Relaxed point defects in AgO2Ca2Cl (R-3m)

Each is one defect in a periodic cell, named by the atoms that it adds and removes. Nearby atoms may have rearranged, and its site needn't be the most stable one. Unless it was free, the lattice is the bulk crystal's, which may come from another functional.

O in place of one Ag atom (Ag7Ca16Cl8O17, charge -2, atomic moments summing to 0.9 μB), relaxed in r2SCAN:
48
Lattice="-9.2535 3.2055 0 -1.8507 -9.6166 0 3.7014 -2.137 9.5254" pbc="T T T"
Ag -7.194 -6.083 0.003
Ag -5.681 -3.22 0.004
Ag -1.956 -3.207 0.003
Ag -7.629 -0.33 0.03
O -6.462 1.585 0.063
O -3.743 -6.35 2.02
O -9.325 -3.159 2.027
O -1.984 -3.152 2.048
O -3.8 0.059 1.963
O -7.39 -6.169 2.057
O -5.603 -3.163 2.054
O -7.631 -0.127 2.085
O -1.966 -9.579 2.184
Ca -5.764 1.183 2.189
Ca -9.388 -5.331 2.629
Ca -3.779 -8.523 2.685
Ca -1.901 -5.288 2.686
Ca -0.117 -2.053 2.713
Ca -3.801 -2.023 2.728
Ca -5.552 -5.284 2.8
Ca -7.474 -2.173 2.814
Cl -5.58 -7.422 4.727
Cl -1.873 -7.399 4.739
Cl -3.722 -4.207 4.74
Cl -5.632 -1.077 4.737
Cl -7.41 2.145 4.701
Cl -7.509 -4.281 4.781
Cl -0.095 -4.255 4.781
Cl -1.986 -1.025 4.826
Ca -1.879 -9.586 6.72
Ca -3.756 -6.338 6.715
Ca -5.671 -3.194 6.731
Ca -7.426 -6.494 6.827
Ca -0.068 -6.396 6.815
Ca -1.887 -3.164 6.815
Ca 1.911 -3.163 6.807
O -0.006 -2.101 7.399
O -0.042 -8.54 7.455
O -3.587 -8.381 7.466
O -5.603 -5.313 7.458
O -1.906 -5.305 7.476
O 1.769 -5.329 7.486
O -3.821 -2.323 7.493
O -5.573 1.073 7.467
Ca -3.677 -0.022 7.553
Ag -0.023 -2.124 9.442
Ag -0.105 -8.47 9.502
Ag -5.516 -5.207 9.505

O in place of one Ca atom (Ag8Ca15Cl8O17, charge +2), loosely relaxed in r2SCAN:
48
Lattice="-9.2535 3.2055 0 -1.8507 -9.6166 0 3.7014 -2.137 9.5254" pbc="T T T"
Ag -3.987 -6.309 0.026
Ag -5.518 -3.087 0.004
Ag -7 -6.367 0.054
Ag -3.611 -0.54 0.124
O -9.227 -3.23 1.948
O -1.856 -9.598 1.977
O -7.366 -6.407 2.039
O -3.738 -6.378 2.02
O -5.519 -3.183 2.028
O -1.86 -3.163 1.999
O -7.424 0.023 2.011
O -3.679 -0.061 2.072
Ca -1.823 -5.34 2.638
Ca -9.259 -5.35 2.731
Ca -7.412 -2.123 2.683
Ca -5.561 1.055 2.726
Ca -3.676 -8.539 2.751
Ca -5.557 -5.3 2.819
Ca -0.006 -2.092 2.761
Ca -3.676 -2.162 2.878
Cl -1.862 -7.343 4.646
Cl -0.015 -4.25 4.698
Cl -7.37 2.123 4.732
Cl -5.536 -7.506 4.796
Cl -7.464 -4.272 4.811
Cl -3.721 -4.267 4.779
Cl -5.546 -1.097 4.763
Cl -1.84 -1.035 4.793
Ca -3.668 -6.357 6.685
Ca -0.126 -6.271 6.676
Ca 1.91 -3.239 6.689
Ca -1.883 -3.132 6.738
Ca -3.652 -0.025 6.74
Ca -7.541 -6.452 6.752
Ca -5.586 -3.247 6.826
O -1.773 -9.194 7.135
O -5.625 -5.461 7.415
O -5.483 1.059 7.44
O -2.942 -8.469 7.527
O -0.539 -8.486 7.489
O 1.792 -5.391 7.48
O -1.936 -5.257 7.5
O -3.755 -2.092 7.487
O 0.042 -2.672 7.708
Ag -5.572 -5.482 9.45
Ag 1.77 -5.22 9.505
Ag -3.801 -2.055 9.516
Ag -5.533 1.062 9.478

O in place of one Ca atom (Ag8Ca15Cl8O17, charge -2), loosely relaxed in r2SCAN:
48
Lattice="-9.2535 3.2055 0 -1.8507 -9.6166 0 3.7014 -2.137 9.5254" pbc="T T T"
Ag -7.587 -6.355 0.008
Ag -3.734 -0.216 0.028
O -5.532 -6.14 0.142
O -1.836 -9.649 1.981
O -7.538 -6.46 2.048
O -3.524 -6.495 2.037
O -9.221 -3.246 1.961
O -5.523 -3.205 1.958
O -1.807 -3.232 1.973
O -7.412 -0.046 1.968
O -3.689 -0.021 2.071
Ca -5.526 -5.441 2.312
Ca -7.371 -2.186 2.629
Ca -3.673 -8.605 2.716
Ca -1.771 -5.356 2.711
Ca -3.671 -2.175 2.662
Ca 0.023 -2.15 2.683
Ca -5.571 1.027 2.663
Ca -9.304 -5.346 2.763
Cl -5.541 -7.482 4.632
Cl -3.742 -4.32 4.64
Cl -1.827 -7.483 4.723
Cl -7.383 -4.297 4.658
Cl 0.026 -4.286 4.672
Cl -5.578 -1.113 4.669
Cl -1.859 -1.118 4.685
Cl -7.382 2.095 4.691
Ca -7.356 -6.463 6.695
Ca -3.674 -6.471 6.702
Ca -5.611 -3.25 6.723
Ca -1.894 -3.184 6.715
Ca 1.797 -3.166 6.738
Ca -3.738 -0.051 6.68
Ca -0.027 -6.403 6.774
O -5.508 -5.363 7.381
O -1.899 -5.323 7.366
O 1.858 -5.319 7.388
O -3.783 -2.167 7.402
O -5.574 1.033 7.408
O -4.128 -8.393 7.573
O 0.438 -8.358 7.567
O -0.059 -2.522 7.57
Ag -5.558 -5.398 9.429
Ag 1.867 -5.327 9.439
Ag -1.861 -5.248 9.418
Ag -3.739 -2.173 9.443
Ag 0.217 -8.523 9.522
Ag -5.52 1.056 9.452

O in place of one Ca atom (Ag8Ca15Cl8O17, charge -4), loosely relaxed in r2SCAN:
48
Lattice="-9.2535 3.2055 0 -1.8507 -9.6166 0 3.7014 -2.137 9.5254" pbc="T T T"
Ag -0.172 -0.154 0.006
Ag -8.976 -3.244 0.093
Ca -5.529 -5.428 1.371
O -5.57 -3.162 1.847
O -7.523 -6.476 1.912
O -3.609 -6.524 1.925
O -1.863 -3.236 2.035
O -7.448 -0.06 1.983
O -3.727 -0.03 2.035
O -1.879 -9.644 2.067
O -9.306 -3.255 2.123
Ca -3.738 -8.567 2.744
Ca -7.41 -2.223 2.679
Ca -3.751 -2.198 2.686
Ca -0.009 -2.166 2.728
Ca -5.6 1.05 2.657
Ca -9.264 -5.384 2.825
Ca -1.914 -5.377 2.801
Cl -5.642 -7.552 4.573
Cl -3.821 -4.285 4.619
Cl -0.039 -4.251 4.631
Cl -5.706 -1.146 4.62
Cl -7.447 -4.255 4.664
Cl -1.963 -1.056 4.679
Cl -7.411 2.084 4.679
Cl -1.875 -7.532 4.802
Ca -2.035 -3.11 6.619
Ca -4.046 -0.246 6.624
Ca 1.536 -3.154 6.745
Ca -5.858 -3.536 6.937
Ca -6.57 -6.806 7.076
Ca -0.013 -6.69 7.169
O -1.626 -5.098 7.24
Ca -3.144 -6.776 7.276
O -3.989 -2.282 7.419
O -4.758 -8.307 7.511
O 1.763 -5.251 7.475
O -0.25 -2.211 7.51
O -5.81 0.864 7.479
O 1.539 -8.236 7.611
O -4.862 -5.392 7.623
O -1.55 -7.493 8.737
Ag -1.71 -4.88 9.316
Ag -4.459 -8.637 9.481
Ag 0.838 -8.609 9.493
Ag 1.818 -5.239 9.511
Ag -3.833 -2.258 9.455
Ag -0.144 -2.238 9.505

O in place of one Ca atom (Ag8Ca15Cl8O17, charge +1, atomic moments summing to 0.9 μB), loosely relaxed in r2SCAN:
48
Lattice="-9.2535 3.2055 0 -1.8507 -9.6166 0 3.7014 -2.137 9.5254" pbc="T T T"
Ag -4.051 -6.42 0.027
Ag -7.048 -6.431 0.056
Ag -3.676 -0.17 0.102
O -1.841 -9.608 2.005
O -3.733 -6.404 2.024
O -9.224 -3.223 1.967
O -5.528 -3.2 2.043
O -1.852 -3.175 2.002
O -7.4 0.01 2.031
O -7.374 -6.404 2.061
O -3.698 0.021 2.09
Ca -1.833 -5.337 2.618
Ca -9.257 -5.345 2.727
Ca -7.401 -2.133 2.684
Ca -0.001 -2.113 2.733
Ca -3.658 -8.545 2.762
Ca -5.548 -5.309 2.799
Ca -3.679 -2.141 2.773
Ca -5.578 1.076 2.765
Cl -1.858 -7.334 4.646
Cl 0.003 -4.256 4.72
Cl -5.525 -7.5 4.815
Cl -7.464 -4.292 4.826
Cl -3.723 -4.258 4.765
Cl -5.519 -1.099 4.775
Cl -1.863 -1.056 4.767
Cl -7.368 2.119 4.77
Ca -3.663 -6.361 6.708
Ca -0.127 -6.312 6.7
Ca 1.947 -3.251 6.714
Ca -1.892 -3.151 6.711
Ca -7.524 -6.462 6.798
Ca -5.57 -3.236 6.839
Ca -3.574 -0.009 6.788
O -1.844 -9.229 7.079
O -5.617 -5.444 7.412
O 1.783 -5.391 7.441
O -5.451 1.041 7.44
O -3.045 -8.524 7.507
O -0.617 -8.522 7.483
O -1.915 -5.254 7.469
O -3.723 -2.097 7.471
O 0.045 -2.506 7.68
Ag -5.539 -5.431 9.458
Ag -1.848 -5.292 9.522
Ag 1.78 -5.293 9.487
Ag -3.72 -2.111 9.519
Ag -5.496 1.048 9.494

O in place of one Ca atom (Ag8Ca15Cl8O17, charge -1, atomic moments summing to 0.9 μB), relaxed in r2SCAN:
48
Lattice="-9.2535 3.2055 0 -1.8507 -9.6166 0 3.7014 -2.137 9.5254" pbc="T T T"
O -5.529 -5.537 0.048
Ag -3.77 -0.325 0.052
O -1.83 -9.65 1.967
O -7.47 -6.469 2.016
O -3.611 -6.498 1.994
O -9.225 -3.272 1.953
O -1.829 -3.252 1.969
O -5.525 -3.176 1.96
O -7.41 -0.043 1.961
O -3.692 -0.032 2.07
Ca -5.535 -5.387 2.442
Ca -7.398 -2.172 2.642
Ca -3.671 -8.619 2.723
Ca -1.792 -5.383 2.68
Ca -3.66 -2.172 2.708
Ca 0.009 -2.161 2.671
Ca -5.569 1.01 2.688
Ca -9.285 -5.375 2.756
Cl -3.745 -4.331 4.645
Cl -5.542 -7.501 4.65
Cl -1.834 -7.48 4.691
Cl -7.372 -4.307 4.659
Cl 0.012 -4.299 4.661
Cl -5.579 -1.129 4.687
Cl -1.847 -1.118 4.692
Cl -7.38 2.084 4.684
Ca -7.379 -6.472 6.696
Ca -3.677 -6.482 6.683
Ca -0.025 -6.4 6.73
Ca -5.599 -3.262 6.748
Ca -1.889 -3.195 6.69
Ca 1.812 -3.188 6.74
Ca -3.716 -0.061 6.691
O -5.519 -5.393 7.386
O -1.901 -5.337 7.394
O 1.856 -5.343 7.391
O -3.76 -2.178 7.41
O -5.556 1.026 7.414
O -4.066 -8.416 7.582
O 0.376 -8.371 7.562
O -0.059 -2.602 7.607
Ag -7.349 -8.557 9.447
Ag -5.566 -5.432 9.429
Ag -1.816 -5.354 9.429
Ag 1.847 -5.344 9.439
Ag -3.71 -2.18 9.444
Ag -3.802 -8.454 9.517
Ag 0.121 -8.48 9.496

O in place of one Ca atom (Ag8Ca15Cl8O17, charge -3, atomic moments summing to 0.9 μB), loosely relaxed in r2SCAN:
48
Lattice="-9.2535 3.2055 0 -1.8507 -9.6166 0 3.7014 -2.137 9.5254" pbc="T T T"
Ag -0.157 -0.164 0.01
Ag -8.988 -3.251 0.085
Ca -5.545 -5.416 1.555
O -5.551 -3.149 1.812
O -7.524 -6.485 1.922
O -3.616 -6.528 1.911
O -1.869 -3.246 2.034
O -7.452 -0.065 1.977
O -3.74 -0.052 2.036
O -1.882 -9.651 2.065
O -9.293 -3.263 2.112
Ca -3.743 -8.582 2.728
Ca -7.407 -2.213 2.675
Ca -3.739 -2.2 2.718
Ca -0.014 -2.172 2.729
Ca -5.607 1.035 2.675
Ca -9.276 -5.393 2.831
Ca -1.898 -5.386 2.786
Cl -5.621 -7.54 4.574
Cl -7.413 -4.267 4.645
Cl -3.821 -4.327 4.623
Cl -0.038 -4.275 4.648
Cl -5.7 -1.158 4.634
Cl -1.956 -1.054 4.685
Cl -7.41 2.076 4.688
Cl -1.866 -7.532 4.803
Ca -2.033 -3.104 6.594
Ca -4.033 -0.243 6.635
Ca 1.557 -3.14 6.744
Ca -5.842 -3.512 6.927
Ca 0.045 -6.638 7.024
Ca -6.617 -6.792 7.062
Ca -3.214 -6.737 7.179
O -1.633 -5.115 7.24
O -3.964 -2.291 7.419
O -4.739 -8.297 7.522
O 1.767 -5.242 7.465
O -0.262 -2.26 7.541
O -5.796 0.865 7.489
O 1.464 -8.234 7.601
O -4.898 -5.388 7.609
O -1.537 -7.232 8.836
Ag -1.631 -5.016 9.278
Ag -4.456 -8.616 9.494
Ag 0.817 -8.577 9.492
Ag 1.809 -5.246 9.509
Ag -3.828 -2.255 9.453
Ag -0.2 -2.331 9.523

Cl in place of one O atom (Ag8Ca16Cl9O15, charge +1), loosely relaxed in r2SCAN:
48
Lattice="-9.2535 3.2055 0 -1.8507 -9.6166 0 3.7014 -2.137 9.5254" pbc="T T T"
Ag -3.717 -6.466 0.001
Ag -7.404 -6.372 0.004
Ag -9.228 -3.202 0.023
Ag -5.552 -3.204 -0.001
Ag -1.821 -3.218 0.019
Ag -7.443 0.026 0.002
Cl -1.835 -9.626 1.914
O -3.71 -6.45 2.045
O -5.512 -3.194 2.034
O -7.432 -0.001 2.047
O -7.356 -6.362 2.059
O -1.844 -3.268 2.069
O -9.196 -3.189 2.076
O -3.733 0.023 2.051
Ca -1.86 -5.415 2.703
Ca -5.494 -5.297 2.702
Ca -7.328 -2.124 2.694
Ca -3.68 -2.133 2.694
Ca -5.603 1.097 2.676
Ca -3.948 -8.433 2.917
Ca -8.995 -5.194 2.923
Ca -0.02 -2.435 2.926
Cl -0.049 -10.661 4.721
Cl -5.54 -1.075 4.715
Cl -1.851 -7.508 4.773
Cl -5.62 -7.398 4.775
Cl -0.017 -4.402 4.818
Cl -3.678 -4.269 4.77
Cl -7.308 -4.196 4.828
Cl -1.84 -1.078 4.751
Ca 1.805 -3.238 6.726
Ca -3.681 -0.01 6.725
Ca -7.411 -6.358 6.768
Ca -3.724 -6.403 6.84
Ca -1.868 -9.623 6.852
Ca -0.011 -6.414 6.908
Ca -5.534 -3.186 6.86
Ca -1.87 -3.213 6.86
O -5.574 1.073 7.177
O -0.013 -8.566 7.487
O -3.729 -8.548 7.482
O -5.57 -5.331 7.506
O -1.875 -5.347 7.492
O 1.855 -5.333 7.503
O -0.002 -2.152 7.477
O -3.698 -2.101 7.489
Ag -5.58 1.055 9.166
Ag 0.003 -2.123 9.524

Cl in place of one Ag atom (Ag7Ca16Cl9O16, charge +2), loosely relaxed in r2SCAN:
48
Lattice="-9.2535 3.2055 0 -1.8507 -9.6166 0 3.7014 -2.137 9.5254" pbc="T T T"
Ag -7.181 -6.396 0.009
Ag -3.83 -6.272 0.004
Ag -1.98 -3.368 0.002
Ag -5.559 -3.232 0.006
Ag -9.104 -3.069 0.01
Ag -7.298 -0.171 0.012
Ag -3.906 -0.023 0.001
Cl -0.004 -0.026 0.041
O -1.844 -9.626 1.986
O -7.345 -6.433 2.023
O -3.714 -6.401 2.025
O -1.874 -3.252 2.019
O -9.208 -3.188 2.026
O -5.542 -3.227 2.041
O -7.37 -0.042 2.034
O -3.753 -0.019 2.017
Ca -3.73 -8.559 2.662
Ca -1.841 -5.375 2.744
Ca -9.213 -5.347 2.665
Ca 0.004 -2.175 2.663
Ca -5.538 -5.342 2.802
Ca -7.364 -2.153 2.801
Ca -3.705 -2.152 2.751
Ca -5.561 1.06 2.793
Cl -1.858 -7.512 4.712
Cl -1.854 -1.065 4.736
Cl -5.547 -7.507 4.805
Cl -7.413 -4.312 4.781
Cl -3.7 -4.284 4.769
Cl 0.01 -4.259 4.763
Cl -5.541 -1.064 4.824
Cl 1.848 -1.076 4.765
Ca -1.843 -9.633 6.742
Ca -0.036 -6.42 6.744
Ca -1.866 -3.233 6.749
Ca -3.699 -6.42 6.782
Ca -5.561 -3.193 6.791
Ca -7.405 -6.401 6.896
Ca 1.828 -3.216 6.882
Ca -3.689 -0.006 6.899
O -3.647 -8.552 7.521
O -0.041 -8.531 7.508
O -1.862 -5.352 7.496
O 1.808 -5.383 7.512
O -5.522 -5.314 7.521
O -3.691 -2.173 7.518
O -0.054 -2.138 7.512
O -5.56 1.065 7.551

Cl in place of one Ag atom (Ag7Ca16Cl9O16, charge -2), loosely relaxed in r2SCAN:
48
Lattice="-9.2535 3.2055 0 -1.8507 -9.6166 0 3.7014 -2.137 9.5254" pbc="T T T"
Ag -7.293 -6.423 0.04
Ag -2.142 -3.438 0.013
Ag -9.234 -3.107 0.021
Ag -5.537 -3.141 0.01
Ag -7.079 -0.235 0.029
Ag -3.858 0.035 0.048
O -3.687 -6.34 2.024
O -7.372 -6.417 2.08
O -9.231 -3.152 2.063
O -5.547 -3.181 2.067
O -1.934 -3.228 2.083
O -7.291 -0.02 2.095
O -3.746 0.018 2.097
O -1.873 -9.49 2.306
Ca 0.012 -2.039 2.438
Ca -3.706 -8.503 2.701
Ca -9.275 -5.331 2.711
Ca -5.537 -5.318 2.719
Ca -1.839 -5.324 2.757
Ca -7.384 -2.109 2.778
Ca -3.712 -2.108 2.782
Ca -5.548 1.095 2.876
Cl -0.077 -10.649 4.728
Cl -5.453 -7.381 4.719
Cl -7.396 -4.237 4.743
Cl 0.025 -4.219 4.747
Cl -1.883 -7.403 4.796
Cl -3.72 -4.267 4.785
Cl -5.552 -1.127 4.827
Cl -1.918 -1.032 4.811
Ca -0.068 -6.407 6.745
Ca -7.417 -6.309 6.718
Ca -1.77 -3.213 6.736
Ca -1.871 -9.622 6.763
Ca -3.731 -6.399 6.846
Ca -5.542 -3.133 6.927
O -5.513 1.244 6.999
Ca 1.96 -3.169 7.069
Ca -3.763 0 7.057
O -3.676 -8.527 7.522
O -0.066 -8.522 7.456
O 1.737 -5.432 7.46
O -5.547 -5.284 7.504
O -1.878 -5.327 7.483
O -3.572 -2.253 7.478
O 0.007 -2.102 7.526
Cl -5.538 -0.505 9.282
Ag -0.024 -8.421 9.503

Cl in place of one Ag atom (Ag7Ca16Cl9O16, charge -1, atomic moments summing to 0.8 μB), loosely relaxed in r2SCAN:
48
Lattice="-9.2535 3.2055 0 -1.8507 -9.6166 0 3.7014 -2.137 9.5254" pbc="T T T"
Ag -7.298 -6.422 0.035
Ag -3.745 -6.295 0.007
Ag -2.051 -3.41 0.005
Ag -5.551 -3.155 0.025
Ag -9.226 -3.09 0.036
Ag -7.172 -0.192 0.019
Ag -3.819 0.025 0.033
O -3.701 -6.351 2.048
O -7.373 -6.405 2.076
O -5.545 -3.185 2.078
O -1.903 -3.227 2.059
O -9.223 -3.148 2.075
O -7.324 -0.003 2.069
O -3.72 0.014 2.079
O -1.853 -9.506 2.322
Ca 0.008 -2.036 2.455
Ca -3.685 -8.512 2.723
Ca -9.272 -5.322 2.719
Ca -5.543 -5.319 2.745
Ca -1.843 -5.334 2.754
Ca -7.379 -2.098 2.77
Ca -3.698 -2.114 2.76
Ca -5.538 1.09 2.808
Cl 0.018 -10.682 4.804
Cl -5.531 -7.44 4.798
Cl -1.878 -7.405 4.82
Cl -3.72 -4.274 4.785
Cl -7.403 -4.245 4.769
Cl 0.023 -4.232 4.763
Cl -5.542 -1.091 4.836
Cl -1.895 -1.065 4.807
Ca -1.805 -3.231 6.745
Ca -1.854 -9.634 6.768
Ca -0.084 -6.412 6.762
Ca -7.421 -6.238 6.783
Ca -3.732 -6.409 6.856
Ca 1.838 -3.255 6.934
Ca -5.537 -3.148 6.88
Ca -3.663 -0.064 6.934
O -5.533 1.206 7.128
O -3.676 -8.554 7.514
O -0.054 -8.521 7.486
O 1.75 -5.445 7.456
O -5.556 -5.286 7.515
O -1.886 -5.333 7.5
O -3.6 -2.234 7.479
O -0.006 -2.133 7.508
Cl -5.56 -0.198 9.113

Cl in place of one Ca atom (Ag8Ca15Cl9O16, charge +1), loosely relaxed in r2SCAN:
48
Lattice="-9.2535 3.2055 0 -1.8507 -9.6166 0 3.7014 -2.137 9.5254" pbc="T T T"
Ag -3.677 -6.378 0.03
Ag -3.715 -0.023 0.042
Ag -7.422 -6.395 0.059
O -1.835 -9.606 2.001
O -3.691 -6.403 2.05
O -9.235 -3.221 2.018
O -5.534 -3.207 2.019
O -1.839 -3.206 2.011
O -7.388 0.002 2.022
O -7.407 -6.392 2.081
O -3.694 0.002 2.062
Ca -3.668 -8.557 2.74
Ca -5.542 -5.324 2.732
Ca -1.823 -5.34 2.701
Ca -7.392 -2.139 2.676
Ca -3.681 -2.145 2.723
Ca 0.009 -2.12 2.698
Ca -5.561 1.068 2.744
Ca -9.274 -5.34 2.771
Cl -1.86 -7.413 4.732
Cl -1.878 -1.086 4.718
Cl -7.367 2.106 4.736
Cl -5.52 -7.494 4.788
Cl -7.418 -4.274 4.8
Cl -3.722 -4.269 4.775
Cl 0.004 -4.238 4.768
Cl -5.564 -1.096 4.772
Ca -7.435 -6.461 6.734
Ca -3.667 -6.386 6.748
Ca -0.064 -6.385 6.727
Ca 1.877 -3.172 6.748
Ca -1.877 -3.148 6.721
Ca -3.672 -0.05 6.717
Ca -5.591 -3.219 6.856
Cl -1.865 -9.602 7.368
O -5.577 -5.418 7.447
O -1.863 -5.278 7.444
O 1.769 -5.312 7.445
O -5.499 1.041 7.431
O -3.455 -8.678 7.49
O -0.196 -8.631 7.48
O -3.707 -2.133 7.461
O -0.01 -1.897 7.488
Ag -7.347 -8.548 9.488
Ag -5.56 -5.425 9.502
Ag -1.831 -5.302 9.5
Ag 1.784 -5.317 9.498
Ag -3.677 -2.122 9.511

Cl in place of one Ca atom (Ag8Ca15Cl9O16, charge -1), loosely relaxed in r2SCAN:
48
Lattice="-9.2535 3.2055 0 -1.8507 -9.6166 0 3.7014 -2.137 9.5254" pbc="T T T"
Ag -3.49 -6.287 0.051
Ag -7.605 -6.155 0.097
Ag -3.603 -0.256 0.075
O -1.822 -9.607 2.026
O -9.22 -3.224 2.021
O -5.545 -3.21 2.008
O -1.826 -3.209 1.992
O -7.394 0.005 2.004
O -7.428 -6.372 2.112
O -3.693 -6.416 2.083
O -3.691 -0.01 2.085
Ca -3.675 -8.555 2.723
Ca -5.541 -5.34 2.691
Ca -1.818 -5.349 2.677
Ca -3.684 -2.16 2.693
Ca -7.387 -2.133 2.674
Ca 0.009 -2.122 2.701
Ca -5.554 1.08 2.698
Ca -9.277 -5.327 2.808
Cl -1.912 -1.123 4.611
Cl -9.221 -7.481 4.726
Cl -5.52 -7.493 4.728
Cl -1.826 -7.441 4.732
Cl -3.718 -4.266 4.722
Cl -7.371 -4.246 4.729
Cl 0.008 -4.235 4.709
Cl -5.562 -1.089 4.721
Ca -3.615 -6.397 6.704
Ca -1.889 -3.127 6.734
Ca 1.908 -3.12 6.71
Ca -3.666 -0.06 6.734
Ca -7.372 -6.427 6.78
Ca -0.005 -6.366 6.772
Ca -5.643 -3.252 6.832
O -5.46 -5.403 7.433
O -1.855 -5.249 7.435
O 1.837 -5.221 7.415
O -3.793 -2.181 7.438
O 0.032 -2.261 7.548
O -5.475 1.034 7.452
O -3.817 -8.437 7.569
O 0.438 -8.285 7.605
Cl -0.837 -0.457 7.583
Ag -7.328 -8.558 9.503
Ag -5.474 -5.433 9.49
Ag -1.847 -5.286 9.483
Ag 1.833 -5.254 9.467
Ag -3.764 -2.172 9.485

Cl in place of one Ca atom (Ag8Ca15Cl9O16, charge -3), loosely relaxed in r2SCAN:
48
Lattice="-9.2535 3.2055 0 -1.8507 -9.6166 0 3.7014 -2.137 9.5254" pbc="T T T"
Ag -2.888 -6.266 0.009
Ag -8.835 -3.218 0.002
Ag -3.896 -0.208 0.021
O -1.879 -9.661 2.04
O -3.638 -6.46 1.95
O -7.451 -6.444 1.974
O -9.221 -3.241 2.032
O -5.542 -3.2 1.957
O -1.852 -3.188 1.995
O -7.459 -0.03 2.032
O -3.739 -0.011 2.061
Ca -5.54 -5.385 2.457
Ca -3.72 -8.571 2.672
Ca -9.272 -5.378 2.726
Ca -1.828 -5.346 2.664
Ca -7.393 -2.178 2.696
Ca -3.706 -2.154 2.712
Ca -5.606 1.063 2.673
Ca -0.026 -2.146 2.776
Cl -5.56 -7.465 4.591
Cl -1.813 -7.494 4.62
Cl -3.763 -4.351 4.592
Cl -7.362 -4.304 4.61
Cl -0.069 -4.314 4.665
Cl -5.667 -1.113 4.651
Cl -1.958 -1.083 4.747
Cl -7.392 2.138 4.684
Ca -2.104 -3.32 6.735
Ca 1.523 -3.072 6.714
Ca -4.02 -0.236 6.712
Ca -3.362 -6.771 6.838
Ca 0.083 -6.625 6.851
Ca -5.867 -3.444 6.969
Ca -6.677 -6.725 7.128
O -1.698 -5.389 7.384
O 1.725 -5.173 7.398
O -4.875 -5.335 7.491
O -3.965 -2.286 7.481
O -5.823 0.895 7.473
O -4.864 -8.191 7.579
O -0.344 -2.435 7.566
O 1.56 -8.065 7.657
Cl -1.655 -8.587 8.137
Ag -1.768 -5.239 9.424
Ag -4.34 -8.455 9.523
Ag 1.756 -5.179 9.454
Ag 3.539 -2.331 9.515
Ag -3.854 -2.234 9.512

Cl in place of one Ca atom (Ag8Ca15Cl9O16, charge -2, atomic moments summing to 0.9 μB), relaxed in r2SCAN:
48
Lattice="-9.2535 3.2055 0 -1.8507 -9.6166 0 3.7014 -2.137 9.5254" pbc="T T T"
Ag -9.025 -3.289 0.026
Ag -3.845 -0.232 0.024
O -7.535 -6.468 1.906
O -3.53 -6.515 1.925
O -5.53 -3.224 1.94
O -1.844 -9.682 2.036
O -1.842 -3.237 2.022
O -7.443 -0.074 2.001
O -9.237 -3.278 2.057
O -3.713 -0.047 2.06
Ca -5.524 -5.46 2.19
Ca -5.596 1.031 2.638
Ca -3.694 -8.61 2.69
Ca -7.376 -2.213 2.688
Ca -3.702 -2.19 2.731
Ca -9.273 -5.403 2.807
Ca -1.816 -5.373 2.756
Ca 0.002 -2.18 2.755
Cl -5.549 -7.455 4.511
Cl -3.772 -4.387 4.631
Cl -7.329 -4.332 4.611
Cl -1.8 -7.561 4.733
Cl -0.018 -4.325 4.689
Cl -5.66 -1.145 4.657
Cl -1.927 -1.093 4.732
Cl -7.348 2.093 4.693
Ca -2.039 -3.23 6.701
Ca 1.581 -3.08 6.732
Ca -3.986 -0.234 6.674
Ca -3.44 -6.601 6.789
Ca 0.062 -6.514 6.806
Ca -5.857 -3.397 6.921
Ca -6.776 -6.713 6.95
O -1.735 -5.316 7.37
O 1.738 -5.182 7.442
O -4.804 -8.167 7.494
O -5.054 -5.337 7.542
O -3.945 -2.284 7.453
O -5.769 0.901 7.491
O 1.353 -8.136 7.567
O -0.272 -2.378 7.568
Cl -1.768 -8.276 8.807
Ag -1.76 -5.102 9.416
Ag 0.849 -8.468 9.488
Ag -4.43 -8.406 9.461
Ag 1.759 -5.233 9.493
Ag -3.828 -2.266 9.484
Ag 3.641 -2.27 9.516

Ag in place of one O atom (Ag9Ca16Cl8O15, charge +1), loosely relaxed in r2SCAN:
48
Lattice="-9.2535 3.2055 0 -1.8507 -9.6166 0 3.7014 -2.137 9.5254" pbc="T T T"
Ag -3.803 -6.405 0.015
Ag -5.61 -3.235 0.012
Ag -3.869 0.044 0.02
Ag -1.778 -9.624 0.415
Ca -8.644 -4.862 1.949
O -7.134 -6.425 1.966
O -2.109 -3.406 1.968
O -9.158 -2.724 1.977
O -7.331 -0.021 2.026
O -3.734 -6.471 2.06
O -5.647 -3.256 2.066
O -3.872 -0.014 2.063
Ca -0.134 -2.674 2.478
Ca -3.789 -2.154 2.686
Ca -4.003 -8.505 2.76
Ca -1.919 -5.464 2.788
Ca -5.636 1.162 2.776
Ca -5.448 -5.323 2.851
Ca -7.272 -2.029 2.921
Ag -1.406 -9.622 3.054
Cl -1.797 -1.129 4.619
Cl -7.508 -4.331 4.664
Cl -1.913 -7.508 4.761
Cl -3.688 -4.272 4.789
Cl -0.013 -4.271 4.804
Cl -5.608 -7.484 4.869
Cl -5.509 -0.988 4.856
Cl -7.345 2.051 4.912
Ca -5.576 -3.179 6.715
Ca -1.858 -9.649 6.771
Ca -0.052 -6.445 6.779
Ca -1.867 -3.231 6.817
Ca -3.737 -6.408 6.86
Ca -7.437 -6.444 6.999
Ca 1.848 -3.198 7.03
Ca -3.755 0.013 6.978
O -3.688 -8.574 7.443
O 1.807 -5.395 7.432
O -0.058 -8.555 7.501
O -1.877 -5.361 7.493
O -5.585 -5.282 7.458
O -3.721 -2.162 7.465
O -0.055 -2.135 7.513
O -5.562 1.062 7.797
Ag -5.53 -4.85 9.448
Ag -3.405 -8.681 9.45
Ag 1.674 -5.565 9.455
Ag -3.636 -2.227 9.504
